Relaxed structures from a DFT study of Mn(EtCp)2 adsorbed on bare Cu(111)

They can include metastable forms and reference structures, such as a clean host or a free molecule. Learned potentials proposed many of the starting structures, and made any amorphous part.

A slab (C14Cu108H18Mn, net moment 1.3 μB), relaxed in vdW-DF2 with the first 54 atoms held:
141
Lattice="13.7917 0 0 -6.8958 11.9439 0 0 0 31.629" pbc="T T F"
Cu 3.065 0 5.271
Cu 7.662 0 5.271
Cu 12.259 0 5.271
Cu 0.766 1.327 5.271
Cu 5.363 1.327 5.271
Cu 9.961 1.327 5.271
Cu -1.533 2.655 5.271
Cu 3.065 2.655 5.271
Cu 7.662 2.655 5.271
Cu 0.767 3.981 5.271
Cu 5.363 3.981 5.271
Cu 9.961 3.981 5.271
Cu -1.533 5.308 5.271
Cu 3.065 5.308 5.271
Cu 7.662 5.308 5.271
Cu -3.831 6.636 5.271
Cu 0.766 6.636 5.271
Cu 5.363 6.636 5.271
Cu -1.533 7.963 5.271
Cu 3.065 7.963 5.271
Cu 7.662 7.963 5.271
Cu -3.831 9.289 5.271
Cu 0.767 9.289 5.271
Cu 5.363 9.289 5.271
Cu -6.13 10.617 5.271
Cu -1.533 10.617 5.271
Cu 3.065 10.617 5.271
Cu 1.533 0 7.439
Cu 6.13 0 7.439
Cu 10.726 0 7.439
Cu -0.766 1.327 7.439
Cu 3.831 1.327 7.439
Cu 8.428 1.327 7.439
Cu 1.533 2.655 7.439
Cu 6.13 2.655 7.439
Cu 10.726 2.655 7.439
Cu -0.766 3.981 7.439
Cu 3.831 3.981 7.439
Cu 8.428 3.981 7.439
Cu -3.065 5.308 7.439
Cu 1.533 5.308 7.439
Cu 6.13 5.308 7.439
Cu -0.767 6.636 7.439
Cu 3.831 6.636 7.439
Cu 8.428 6.636 7.439
Cu -3.065 7.963 7.439
Cu 1.533 7.963 7.439
Cu 6.13 7.963 7.439
Cu -5.363 9.289 7.439
Cu -0.767 9.289 7.439
Cu 3.831 9.289 7.439
Cu -3.065 10.617 7.439
Cu 1.533 10.617 7.439
Cu 6.13 10.617 7.439
Cu 2.286 1.299 9.59
Cu 6.879 1.299 9.592
Cu 11.472 1.299 9.578
Cu -0.012 2.626 9.583
Cu 4.582 2.626 9.592
Cu 9.175 2.627 9.588
Cu 2.285 3.953 9.59
Cu 6.879 3.953 9.592
Cu 11.475 3.957 9.582
Cu -0.015 5.281 9.588
Cu 4.581 5.279 9.592
Cu 9.176 5.283 9.589
Cu -2.316 6.611 9.589
Cu 2.282 6.606 9.591
Cu 6.879 6.607 9.592
Cu -0.016 7.934 9.591
Cu 4.579 7.931 9.588
Cu 9.178 7.936 9.592
Cu -2.314 9.262 9.592
Cu 2.28 9.259 9.59
Cu 6.88 9.261 9.588
Cu -4.61 10.589 9.589
Cu -0.016 10.588 9.592
Cu 4.578 10.585 9.582
Cu -2.314 11.916 9.592
Cu 2.279 11.915 9.588
Cu 6.883 11.916 9.583
Cu 0.743 1.285 11.749
Cu 9.934 1.285 11.747
Cu 12.237 2.61 11.72
Cu 0.742 3.936 11.748
Cu 9.934 3.94 11.741
Cu -1.556 5.268 11.741
Cu 5.338 9.246 11.741
Cu 3.039 10.577 11.747
Cu 7.64 10.575 11.743
Cu 5.337 11.904 11.719
Cu 5.339 1.285 11.754
Cu 3.04 2.612 11.757
Cu 7.639 2.612 11.756
Cu 5.339 3.94 11.754
Cu 3.039 5.266 11.756
Cu 7.637 5.267 11.753
Cu 0.743 6.593 11.753
Cu 5.338 6.594 11.754
Cu 9.937 6.594 11.753
Cu -1.556 7.92 11.754
Cu 3.04 7.921 11.753
Cu 7.637 7.922 11.753
Cu -3.855 9.248 11.753
Cu 0.743 9.247 11.756
Cu -1.556 10.575 11.754
Cu -3.856 11.903 11.755
Cu 0.743 11.902 11.757
H 11.618 3.107 14.307
H 5.814 11.415 14.308
H 0.502 3.542 14.824
H 3.14 10.976 14.827
H -0.533 5.842 14.984
H 4.178 8.679 14.985
C 11.597 3.076 15.387
H 1.192 5.879 15.37
H 2.454 8.639 15.375
C 5.836 11.447 15.388
C 0.219 5.507 15.703
C 3.427 9.012 15.706
H 0.995 0.276 15.8
H 9.542 2.305 15.802
C 0.235 3.96 15.801
C 3.408 10.56 15.804
C 10.498 2.636 16.18
C -1.099 3.405 16.24
C 4.742 11.116 16.242
C -6.856 11.887 16.179
H 1.014 3.648 16.504
H 2.629 10.87 16.508
Mn 12.164 1.289 16.589
H -0.011 5.958 16.671
H 3.66 8.561 16.674
C 10.898 2.692 17.556
C -1.531 3.166 17.592
C 5.174 11.357 17.593
C 6.536 11.832 17.556
H 0.255 0.13 18.409
H 10.283 2.452 18.409
H -0.941 3.341 18.479
H 4.585 11.182 18.481

The free adsorbate (C14H18Mn, net moment 1 μB), relaxed in rev-vdW-DF2:
33
C14H18Mn
Mn -0.002 -0.001 0.272
C -0.211 1.78 1.299
C 0.234 2.102 -0.025
C 1.482 2.85 -0.382
C 1.259 4.369 -0.401
C -0.752 1.622 -0.931
C -1.799 1.001 -0.195
C -1.475 1.098 1.198
H 0.313 2.034 2.219
H 1.841 2.515 -1.369
H 2.276 2.603 0.342
H 2.185 4.902 -0.661
H 0.489 4.642 -1.137
H 0.922 4.727 0.582
H -0.679 1.671 -2.017
H -2.684 0.528 -0.616
H -2.089 0.75 2.026
C 0.186 -1.783 1.298
C -0.233 -2.101 -0.035
C -1.474 -2.848 -0.42
C -1.251 -4.367 -0.439
C 0.771 -1.62 -0.92
C 1.803 -1.002 -0.161
C 1.451 -1.102 1.224
H -0.358 -2.039 2.207
H -2.282 -2.603 0.289
H -1.813 -2.51 -1.413
H -0.934 -4.728 0.55
H -0.467 -4.639 -1.16
H -2.172 -4.9 -0.718
H 0.72 -1.666 -2.007
H 2.696 -0.528 -0.564
H 2.049 -0.756 2.065

The free adsorbate (C14H18Mn, net moment 1 μB), relaxed in vdW-DF2:
33
C14H18Mn
Mn -0.006 0.001 0.335
C -0.191 1.872 1.335
C 0.221 2.158 -0.012
C 1.472 2.893 -0.429
C 1.254 4.426 -0.51
C -0.805 1.679 -0.88
C -1.843 1.097 -0.095
C -1.472 1.213 1.285
H 0.355 2.139 2.228
H 1.807 2.524 -1.403
H 2.277 2.68 0.282
H 2.174 4.933 -0.811
H 0.476 4.667 -1.238
H 0.943 4.825 0.457
H -0.772 1.712 -1.959
H -2.742 0.638 -0.476
H -2.063 0.9 2.131
C 0.162 -1.874 1.332
C -0.223 -2.158 -0.023
C -1.462 -2.897 -0.466
C -1.236 -4.428 -0.547
C 0.818 -1.673 -0.869
C 1.839 -1.091 -0.063
C 1.442 -1.212 1.309
H -0.4 -2.146 2.214
H -2.282 -2.69 0.23
H -1.78 -2.527 -1.446
H -0.942 -4.828 0.425
H -0.443 -4.664 -1.261
H -2.147 -4.939 -0.867
H 0.807 -1.703 -1.949
H 2.745 -0.628 -0.426
H 2.016 -0.9 2.168
